Relaxed structures: Pnma La2TiO5(001) on Pm-3m SrTiO3(110)

1 cell of La2TiO5(001) on 2 of SrTiO3(110), with [010] along [001]; the film is strained by +0.4% and −0.4% in the plane and +0.0% along its normal. The learned potential PET-MAD placed the film on the substrate, for up to three pairs of terminations. DFT then relaxed up to 6 Å on each side of the interface, with the rest of the substrate held and the rest of the film rigid, and the same atoms of each slab alone.

The interface (16 La, 82 O, 14 Sr and 22 Ti atoms), relaxed in r2SCAN+rVV10:
134
Lattice="3.902 0 0 0 11.0365 0 0 0 56" pbc="T T F"
O 1.954 4.438 7.376
O 1.954 9.956 7.376
O 0.002 2.602 8.282
O 0.002 8.12 8.282
Ti 1.952 3.034 8.405
Ti 1.952 8.552 8.405
Sr 0.001 0.075 8.458
Sr 0.001 5.593 8.458
O 1.952 1.203 9.695
O 1.952 6.721 9.695
O 1.95 3.964 9.955
O 1.95 9.482 9.955
Ti 1.953 0.065 11.182
Sr 0.001 2.793 11.228
O 0 5.502 11.19
Ti 1.953 5.583 11.182
Sr 0.001 8.312 11.228
O 0 11.02 11.19
O 1.951 1.38 12.575
O 1.951 4.139 12.575
O 1.951 6.898 12.575
O 1.951 9.657 12.575
Sr 0 0 13.954
O 0 2.759 13.954
Ti 1.951 2.759 13.954
Sr 0 5.518 13.954
O 0 8.277 13.954
Ti 1.951 8.277 13.954
O 1.951 1.38 15.334
O 1.951 4.139 15.334
O 1.951 6.898 15.334
O 1.951 9.657 15.334
O 0 0 16.713
Ti 1.951 0 16.713
Sr 0 2.759 16.713
O 0 5.518 16.713
Ti 1.951 5.518 16.713
Sr 0 8.277 16.713
O 1.951 1.38 18.093
O 1.951 4.139 18.093
O 1.951 6.898 18.093
O 1.951 9.657 18.093
Sr 0 0 19.473
O 0 2.759 19.473
Ti 1.951 2.759 19.473
Sr 0 5.518 19.473
O 0 8.277 19.473
Ti 1.951 8.277 19.473
O 1.951 9.691 20.762
O 1.952 1.415 20.875
O 1.949 4.127 20.864
O 1.95 6.87 20.893
O 0 0.037 22.203
Ti 1.95 0.037 22.241
Sr 0.001 2.76 22.228
Sr 0.001 8.299 22.168
O 3.899 5.42 22.303
Ti 1.957 5.51 22.257
O 1.951 9.53 23.362
O 1.948 6.778 23.646
O 1.952 3.962 23.695
O 1.951 1.261 23.752
Sr 3.9 11.034 24.775
O 3.9 8.296 24.879
Ti 1.947 8.351 24.94
Sr 3.901 5.672 25.017
Ti 1.952 2.962 25.303
O 0.001 2.524 25.562
O 1.949 9.877 25.985
O 1.95 4.446 26.269
O 1.95 7.163 26.453
O 1.954 1.923 27.196
La 3.894 8.647 27.421
Ti 0.006 2.25 27.671
O 0 3.765 28.578
O 1.942 9.15 28.57
La 1.948 5.46 28.699
O 3.895 6.781 28.954
O 0.01 1.078 29.082
La 1.968 10.822 29.941
O 1.938 7.196 30.712
Ti 0.074 7.76 30.689
O 0.024 9.553 30.715
O 1.949 4.301 30.854
La 3.9 2.954 31.264
O 1.948 1.454 31.679
O 3.898 7.363 32.459
La 1.946 5.827 32.78
O 3.898 4.437 33.224
Ti 1.947 0.994 33.522
O 3.897 1.484 33.48
O 1.947 10.353 34.07
La 3.896 8.818 34.501
O 1.946 7.466 34.653
O 1.946 1.949 35.158
La 3.897 3.302 35.31
O 1.947 4.835 35.743
Ti 1.949 6.511 36.292
O 3.898 7.001 36.336
O 3.9 9.949 36.588
La 1.947 0.308 37.029
O 3.898 1.841 37.349
O 1.947 6.82 38.15
La 3.898 8.356 38.469
O 1.946 9.748 38.908
O 1.947 1.663 39.162
Ti 3.897 2.155 39.205
O 3.898 3.836 39.746
La 1.949 5.367 40.194
O 3.899 6.72 40.345
O 3.898 1.206 40.849
La 1.948 10.887 40.996
O 3.898 9.354 41.439
O 1.947 7.184 42.025
Ti 3.896 7.675 41.984
O 1.944 4.234 42.286
La 3.897 2.837 42.727
O 1.946 1.303 43.045
O 3.898 7.326 43.843
La 1.946 5.787 44.164
O 3.897 4.388 44.57
Ti 1.961 0.89 44.834
O 3.896 1.382 44.822
O 1.952 10.168 45.105
La 3.901 8.93 45.913
O 1.948 7.42 46.226
O 1.946 1.809 46.511
La 3.898 3.187 46.725
O 1.947 4.77 46.917
Ti 1.947 6.354 47.648
O 0.005 10.12 47.772
O 0.001 6.519 48.089
La 1.945 0.495 48.427
O 3.899 1.813 48.644

The strained slab of Pnma La2TiO5(001) alone (16 La, 40 O and 8 Ti atoms), relaxed in r2SCAN+rVV10:
64
Lattice="3.902 0 0 0 11.0365 0 0 0 35.84" pbc="T T F"
O 1.947 6.854 7.051
La 3.898 8.193 7.288
O 1.945 2.138 7.564
O 1.947 9.594 7.883
Ti 3.9 2.301 8.003
O 3.898 3.875 8.764
La 1.947 5.464 8.956
O 3.898 6.817 9.182
O 3.898 1.234 9.429
La 1.947 10.778 9.77
O 3.899 9.519 10.51
O 1.947 7.289 10.839
Ti 3.9 7.761 10.837
O 1.947 4.269 11.11
La 3.898 2.868 11.501
O 1.947 1.317 11.814
O 3.898 7.352 12.627
La 1.946 5.816 12.949
O 3.898 4.426 13.392
O 3.898 1.473 13.648
Ti 1.948 0.983 13.69
O 1.947 10.341 14.239
La 3.897 8.807 14.67
O 1.946 7.455 14.822
O 1.947 1.938 15.326
La 3.898 3.291 15.479
O 1.947 4.823 15.911
Ti 1.949 6.5 16.46
O 3.898 6.99 16.504
O 3.9 9.938 16.756
La 1.947 0.297 17.197
O 3.898 1.83 17.517
O 1.947 6.809 18.318
La 3.899 8.345 18.637
O 1.947 9.737 19.077
O 1.947 1.652 19.33
Ti 3.897 2.143 19.373
O 3.898 3.824 19.914
La 1.949 5.356 20.363
O 3.899 6.709 20.513
O 3.898 1.194 21.017
La 1.948 10.875 21.165
O 3.898 9.342 21.607
O 1.947 7.172 22.193
Ti 3.896 7.663 22.152
O 1.945 4.222 22.454
La 3.898 2.825 22.895
O 1.947 1.292 23.214
O 3.899 7.315 24.011
La 1.946 5.776 24.332
O 3.898 4.377 24.739
Ti 1.961 0.879 25.002
O 3.896 1.371 24.991
O 1.952 10.157 25.273
La 3.901 8.919 26.081
O 1.948 7.409 26.395
O 1.946 1.797 26.679
La 3.898 3.176 26.893
O 1.948 4.758 27.085
Ti 1.947 6.343 27.816
O 0.005 10.109 27.94
O 0.001 6.508 28.258
La 1.946 0.483 28.595
O 3.899 1.802 28.812

The interface (16 La, 82 O, 14 Sr and 22 Ti atoms), relaxed in r2SCAN+rVV10:
134
Lattice="3.902 0 0 0 11.0365 0 0 0 56" pbc="T T F"
O 1.954 4.438 6.647
O 1.954 9.956 6.647
O 0.002 2.602 7.553
O 0.002 8.12 7.553
Sr 0.001 0.075 7.73
Ti 1.952 3.034 7.676
Sr 0.001 5.593 7.73
Ti 1.952 8.552 7.676
O 1.952 1.203 8.966
O 1.952 6.721 8.966
O 1.95 3.964 9.226
O 1.95 9.482 9.226
Ti 1.953 0.065 10.454
Sr 0.001 2.793 10.5
O 0 5.502 10.461
Ti 1.953 5.583 10.454
Sr 0.001 8.312 10.5
O 0 11.02 10.461
O 1.951 1.38 11.846
O 1.951 4.139 11.846
O 1.951 6.898 11.846
O 1.951 9.657 11.846
Sr 0 0 13.226
O 0 2.759 13.226
Ti 1.951 2.759 13.226
Sr 0 5.518 13.226
O 0 8.277 13.226
Ti 1.951 8.277 13.226
O 1.951 1.38 14.605
O 1.951 4.139 14.605
O 1.951 6.898 14.605
O 1.951 9.657 14.605
O 0 0 15.985
Ti 1.951 0 15.985
Sr 0 2.759 15.985
O 0 5.518 15.985
Ti 1.951 5.518 15.985
Sr 0 8.277 15.985
O 1.951 1.38 17.364
O 1.951 4.139 17.364
O 1.951 6.898 17.364
O 1.951 9.657 17.364
Sr 0 0 18.744
O 0 2.759 18.744
Ti 1.951 2.759 18.744
Sr 0 5.518 18.744
O 0 8.277 18.744
Ti 1.951 8.277 18.744
O 1.959 4.114 20.126
O 1.951 9.678 20.057
O 1.951 1.405 20.163
O 1.954 6.886 20.151
Sr 3.894 8.277 21.445
O 0.001 0.006 21.483
Ti 1.944 0.026 21.505
Sr 3.895 2.767 21.5
O 0.011 5.442 21.495
Ti 1.918 5.535 21.509
O 1.952 9.527 22.688
O 1.955 4.009 22.908
O 1.963 6.759 22.913
O 1.951 1.207 23.031
O 0.003 8.267 24.118
Sr 3.901 11.009 24.115
Ti 1.948 8.307 24.156
Ti 1.951 2.914 24.34
O 0 2.499 24.453
Sr 3.898 5.554 24.549
O 1.955 9.717 25.402
O 1.951 4.119 25.66
O 1.951 7.041 25.659
La 0 8.518 26.675
O 3.901 5.902 27.135
Ti 1.952 5.982 27.467
O 0 10.069 28.113
O 1.953 7.52 28.474
La 3.896 3.118 28.696
O 1.947 4.71 28.749
O 1.945 1.899 28.959
La 3.887 9.058 30
Ti 1.938 0.835 30.515
O 3.894 1.193 30.548
O 1.938 10.049 30.693
O 3.896 4.212 30.796
La 1.944 5.603 31.126
O 3.896 7.128 31.508
O 1.944 1.213 32.314
La 3.895 2.749 32.636
O 1.945 4.139 33.08
O 1.944 7.092 33.335
Ti 3.896 7.582 33.378
O 3.896 9.261 33.926
La 1.943 10.795 34.357
O 3.895 1.111 34.509
O 3.895 6.627 35.014
La 1.944 5.274 35.166
O 3.896 3.742 35.598
Ti 3.898 2.065 36.148
O 1.945 1.575 36.192
O 1.947 9.664 36.443
La 3.896 8.268 36.884
O 1.945 6.736 37.205
O 3.896 1.756 38.006
La 1.945 0.22 38.324
O 3.895 9.865 38.764
O 3.896 6.913 39.018
Ti 1.944 6.422 39.061
O 1.945 4.741 39.601
La 3.897 3.209 40.05
O 1.945 1.857 40.201
O 1.945 7.371 40.704
La 3.896 8.726 40.852
O 1.945 10.259 41.295
Ti 1.942 0.902 41.84
O 3.896 1.393 41.881
O 3.893 4.343 42.141
La 1.944 5.74 42.582
O 3.895 7.273 42.901
O 1.944 1.277 43.681
La 3.894 2.752 44.011
O 1.944 4.213 44.502
O 1.944 7.196 44.679
Ti 3.9 7.675 44.727
O 3.894 9.447 44.914
La 1.942 10.698 45.699
O 3.897 1.162 45.925
O 3.897 6.642 46.303
La 1.945 5.419 46.475
O 3.897 3.832 47.047
Ti 3.896 2.127 47.499
O 1.95 1.764 47.603
O 1.885 9.886 47.825
O 3.899 1.365 49.325
La 1.947 0.197 49.387

The strained slab of Pnma La2TiO5(001) alone (16 La, 40 O and 8 Ti atoms), relaxed in r2SCAN+rVV10:
64
Lattice="3.902 0 0 0 11.0365 0 0 0 38.4" pbc="T T F"
O 1.944 7.057 7.45
La 3.895 8.236 7.385
O 3.888 9.576 8.937
O 3.895 6.683 9.17
Ti 1.945 6.328 9.284
O 1.944 4.607 9.718
La 3.895 3.093 10.374
O 1.944 1.84 10.483
O 1.944 7.298 10.854
La 3.895 8.798 11.081
O 1.944 10.076 11.833
Ti 1.945 0.811 12.068
O 3.894 1.301 12.12
O 3.895 4.304 12.327
La 1.944 5.747 12.801
O 3.895 7.229 13.111
O 1.944 1.21 13.902
La 3.894 2.746 14.224
O 1.944 4.136 14.668
O 1.944 7.09 14.924
Ti 3.896 7.58 14.966
O 3.895 9.258 15.514
La 1.942 10.792 15.945
O 3.894 1.108 16.097
O 3.894 6.625 16.602
La 1.943 5.271 16.754
O 3.895 3.739 17.186
Ti 3.897 2.062 17.736
O 1.944 1.572 17.78
O 1.946 9.661 18.032
La 3.895 8.265 18.472
O 1.944 6.733 18.793
O 3.895 1.753 19.594
La 1.944 0.218 19.913
O 3.894 9.862 20.352
Ti 1.943 6.419 20.649
O 3.895 6.911 20.606
O 1.944 4.738 21.189
La 3.897 3.206 21.638
O 1.945 1.854 21.789
O 1.944 7.368 22.293
La 3.896 8.724 22.44
O 1.944 10.257 22.883
Ti 1.942 0.899 23.428
O 3.895 1.39 23.469
O 3.892 4.34 23.73
La 1.944 5.737 24.171
O 3.894 7.27 24.489
O 1.944 1.274 25.27
La 3.894 2.749 25.6
O 1.944 4.211 26.09
O 1.943 7.193 26.267
Ti 3.899 7.672 26.316
O 3.893 9.444 26.503
La 1.941 10.695 27.288
O 3.897 1.159 27.514
O 3.896 6.639 27.891
La 1.945 5.416 28.063
O 3.897 3.829 28.636
Ti 3.896 2.124 29.088
O 1.949 1.761 29.192
O 1.884 9.883 29.413
O 3.898 1.362 30.914
La 1.946 0.194 30.975

The interface (16 La, 82 O, 14 Sr and 22 Ti atoms), relaxed in r2SCAN+rVV10:
134
Lattice="3.902 0 0 0 11.0365 0 0 0 60.48" pbc="T T F"
O 1.954 4.438 7.634
O 1.954 9.956 7.634
O 0.002 2.602 8.54
O 0.002 8.12 8.54
Sr 0.001 0.075 8.716
Ti 1.952 3.034 8.663
Sr 0.001 5.593 8.716
Ti 1.952 8.552 8.663
O 1.952 1.203 9.953
O 1.952 6.721 9.953
O 1.95 3.964 10.213
O 1.95 9.482 10.213
Ti 1.953 0.065 11.44
O 0 5.502 11.448
Ti 1.953 5.583 11.44
O 0 11.02 11.448
Sr 0.001 2.793 11.487
Sr 0.001 8.312 11.487
O 1.951 1.38 12.833
O 1.951 4.139 12.833
O 1.951 6.898 12.833
O 1.951 9.657 12.833
Sr 0 0 14.213
O 0 2.759 14.213
Ti 1.951 2.759 14.213
Sr 0 5.518 14.213
O 0 8.277 14.213
Ti 1.951 8.277 14.213
O 1.951 1.38 15.592
O 1.951 4.139 15.592
O 1.951 6.898 15.592
O 1.951 9.657 15.592
O 0 0 16.972
Ti 1.951 0 16.972
Sr 0 2.759 16.972
O 0 5.518 16.972
Ti 1.951 5.518 16.972
Sr 0 8.277 16.972
O 1.951 1.38 18.351
O 1.951 4.139 18.351
O 1.951 6.898 18.351
O 1.951 9.657 18.351
Sr 0 0 19.731
O 0 2.759 19.731
Ti 1.951 2.759 19.731
Sr 0 5.518 19.731
O 0 8.277 19.731
Ti 1.951 8.277 19.731
O 1.951 9.676 21.036
O 1.952 1.408 21.145
O 1.95 4.178 21.069
O 1.951 6.929 21.186
O 0.001 10.997 22.444
Sr 0.001 2.757 22.45
Ti 1.956 5.543 22.521
O 3.9 5.508 22.519
Sr 0.006 8.269 22.455
Ti 1.951 11.032 22.475
O 1.95 3.945 23.718
O 1.959 9.492 23.715
O 1.949 1.172 23.959
O 1.948 6.736 24.042
Sr 3.899 11.015 25.034
Ti 1.952 2.918 25.211
O 3.901 2.504 25.317
O 0.004 8.29 25.314
Ti 1.98 8.323 25.27
Sr 0.003 5.566 25.543
O 1.951 4.212 26.377
O 1.909 9.884 26.419
O 1.954 7.255 26.896
La 0.118 8.617 27.802
O 2.073 9.215 29.132
O 0.118 8.107 30.718
Ti 1.978 8.74 30.859
O 1.999 10.301 31.754
La 0.069 0.879 31.921
O 2.023 2.158 31.976
O 2.057 7.652 32.493
La 0.099 6.431 32.697
O 2.046 4.944 33.169
O 0.077 2.705 33.616
Ti 2.038 3.202 33.551
O 0.074 10.805 33.92
La 2.032 9.402 34.278
O 0.086 7.833 34.611
O 2.032 2.875 35.423
La 0.081 1.339 35.745
O 2.033 10.986 36.189
O 2.032 8.032 36.445
Ti 0.082 7.543 36.487
O 0.082 5.865 37.035
La 2.031 4.33 37.466
O 0.081 2.978 37.618
O 0.081 8.498 38.123
La 2.032 9.851 38.275
O 0.081 0.347 38.707
Ti 0.084 2.023 39.257
O 2.033 2.513 39.301
O 2.035 5.461 39.553
La 0.082 6.857 39.993
O 2.033 8.389 40.314
O 0.082 2.332 41.115
La 2.033 3.868 41.433
O 0.081 5.26 41.873
O 0.082 8.211 42.127
Ti 2.032 8.703 42.17
O 2.033 10.384 42.71
La 0.083 0.879 43.159
O 2.033 2.232 43.31
O 2.033 7.754 43.814
La 0.082 6.399 43.961
O 2.033 4.866 44.404
Ti 2.03 3.187 44.949
O 0.082 2.696 44.99
O 0.079 10.782 45.25
La 2.032 9.385 45.692
O 0.081 7.852 46.01
O 2.032 2.894 46.819
La 0.081 1.323 47.164
O 2.032 10.942 47.544
O 2.033 8.017 47.802
Ti 0.086 7.507 47.869
O 0.082 5.76 48.168
La 2.03 4.3 48.743
O 0.08 3.041 48.919
O 0.083 8.543 49.444
La 2.034 9.815 49.545
O 0.081 0.378 49.754
Ti 0.081 1.958 50.595
O 2.031 2.612 50.639
O 0.082 1.679 52.356
O 0.068 4.394 52.551
La 2.028 3.345 52.882

The strained slab of Pnma La2TiO5(001) alone (16 La, 40 O and 8 Ti atoms), relaxed in r2SCAN+rVV10:
64
Lattice="3.902 0 0 0 11.0365 0 0 0 38.4" pbc="T T F"
La 0.092 7.227 7.068
O 2.042 6.163 7.383
O 2.042 8.892 7.521
O 0.091 8.071 9.279
Ti 2.043 8.731 9.3
O 2.043 10.348 10.087
La 0.092 0.907 10.395
O 2.043 2.181 10.471
O 2.043 7.688 10.984
La 0.092 6.417 11.199
O 2.043 4.963 11.715
O 0.092 2.716 12.114
Ti 2.043 3.211 12.052
O 0.092 10.794 12.381
La 2.043 9.388 12.757
O 0.092 7.829 13.106
O 2.043 2.858 13.914
La 0.091 1.323 14.235
O 2.043 10.969 14.679
O 2.042 8.016 14.935
Ti 0.093 7.526 14.977
O 0.092 5.848 15.525
La 2.042 4.313 15.956
O 0.091 2.961 16.108
O 0.092 8.481 16.613
La 2.042 9.834 16.765
O 0.092 0.33 17.198
Ti 0.094 2.007 17.747
O 2.043 2.497 17.791
O 2.045 5.444 18.043
La 0.092 6.84 18.483
O 2.043 8.373 18.804
O 0.092 2.315 19.605
La 2.043 3.851 19.924
O 0.091 5.243 20.363
O 0.092 8.195 20.617
Ti 2.042 8.686 20.66
O 2.043 10.367 21.201
La 0.094 0.863 21.649
O 2.044 2.215 21.8
O 2.043 7.737 22.304
La 0.093 6.382 22.451
O 2.043 4.849 22.894
Ti 2.041 3.17 23.439
O 0.092 2.679 23.48
O 0.089 10.765 23.741
La 2.043 9.368 24.182
O 0.092 7.835 24.5
O 2.042 2.877 25.309
La 0.092 1.306 25.654
O 2.043 10.925 26.034
O 2.043 8 26.292
Ti 0.097 7.491 26.36
O 0.092 5.743 26.659
La 2.041 4.283 27.233
O 0.09 3.024 27.41
O 0.093 8.526 27.934
La 2.044 9.798 28.035
O 0.092 0.361 28.244
Ti 0.091 1.941 29.085
O 2.042 2.596 29.129
O 0.092 1.663 30.846
O 0.078 4.377 31.041
La 2.039 3.328 31.372
